Relaxed surfaces of Y4RhSe3 (I4/mmm)

Miller indices refer to the conventional cell with roughly a = 5.7 Å, c = 11.8 Å. A slab's termination, or an adsorbate's site, needn't be the most stable one. Unless it was free, the lattice is the bulk crystal's, which may come from another functional.

A (001) slab (4 Rh, 12 Se and 16 Y atoms), relaxed in r2SCAN:
32
Lattice="5.8245 0 0 0 11.4712 0 0 0 24.0368" pbc="T T F"
Se 2.912 0 7.518
Se 0 2.861 7.548
Se 0 8.61 7.548
Rh 2.912 5.736 7.659
Y 2.912 3.131 7.769
Y 0 5.736 7.808
Y 2.912 8.34 7.769
Y 0 0 8.028
Y 2.912 0 10.501
Y 2.912 5.736 10.527
Rh 0 0 10.607
Y 0 2.72 10.568
Se 2.912 2.876 10.572
Se 0 5.736 10.619
Se 2.912 8.596 10.572
Y 0 8.752 10.568
Se 2.912 0 13.417
Rh 2.912 5.736 13.43
Y 0 0 13.51
Se 0 2.86 13.465
Y 2.912 3.016 13.469
Y 0 5.736 13.535
Y 2.912 8.455 13.469
Se 0 8.611 13.465
Y 2.912 5.736 16.009
Y 2.912 0 16.229
Y 0 2.604 16.267
Y 0 8.867 16.267
Rh 0 0 16.378
Se 2.912 2.875 16.489
Se 0 5.736 16.518
Se 2.912 8.597 16.489

A (001) slab (2 Rh, 6 Se and 8 Y atoms, net moment 1.2 μB), relaxed in r2SCAN with the first 8 atoms held:
16
Lattice="5.8245 0 0 0 5.8245 0 0 0 24.1494" pbc="T T F"
Se 0 0 10.764
Y 2.912 0 10.764
Y 0 2.912 10.764
Rh 2.912 2.912 10.764
Y 2.912 2.912 13.386
Se 2.912 0 13.632
Se 0 2.912 13.632
Y 0 0 13.878
Se 2.912 0 7.712
Se 0 2.912 7.712
Y 0 0 8.035
Y 2.912 2.912 8.31
Y 2.912 0 16.436
Y 0 2.912 16.436
Rh 0 0 16.51
Se 2.912 2.912 16.526

A (001) slab with N added as an adsorbate (1 N, 3 Rh, 9 Se and 12 Y atoms), relaxed in RPBE with the first 16 atoms held:
25
Lattice="5.8621 0 0 0 11.6356 0 0 0 21.1621" pbc="T T F"
Se 2.931 2.901 6.235
Se 0 5.818 6.241
Se 2.931 8.735 6.235
Rh 0 0 6.406
Y 2.931 0 6.51
Y 0 2.725 6.549
Y 0 8.91 6.549
Y 2.931 5.818 6.776
Y 0 0 9.331
Se 2.931 0 9.331
Se 0 2.886 9.331
Y 2.931 3.008 9.331
Y 0 5.818 9.331
Rh 2.931 5.818 9.331
Y 2.931 8.628 9.331
Se 0 8.75 9.331
Y 2.959 5.722 11.881
Rh 5.569 0.195 12.149
Y 5.772 2.816 12.135
Se 3.173 8.575 12.297
Y 0.236 8.829 12.256
Y 2.754 11.526 12.297
Se 2.811 2.881 12.429
Se 0.026 5.781 12.444
N 0.913 10.684 13.113

A (001) slab (3 Rh, 9 Se and 12 Y atoms), relaxed in RPBE with the first 16 atoms held:
24
Lattice="5.8621 0 0 0 11.6356 0 0 0 21.1621" pbc="T T F"
Se 2.931 2.901 6.235
Se 0 5.818 6.241
Se 2.931 8.735 6.235
Rh 0 0 6.406
Y 2.931 0 6.51
Y 0 2.725 6.549
Y 0 8.91 6.549
Y 2.931 5.818 6.776
Y 0 0 9.331
Se 2.931 0 9.331
Se 0 2.886 9.331
Y 2.931 3.008 9.331
Y 0 5.818 9.331
Rh 2.931 5.818 9.331
Y 2.931 8.628 9.331
Se 0 8.75 9.331
Y 2.929 5.812 11.897
Y 5.86 2.72 12.116
Y 0.009 8.892 12.116
Y 2.917 11.628 12.14
Rh 0.001 11.628 12.265
Se 2.931 2.89 12.429
Se 5.861 5.81 12.424
Se 2.941 8.732 12.43
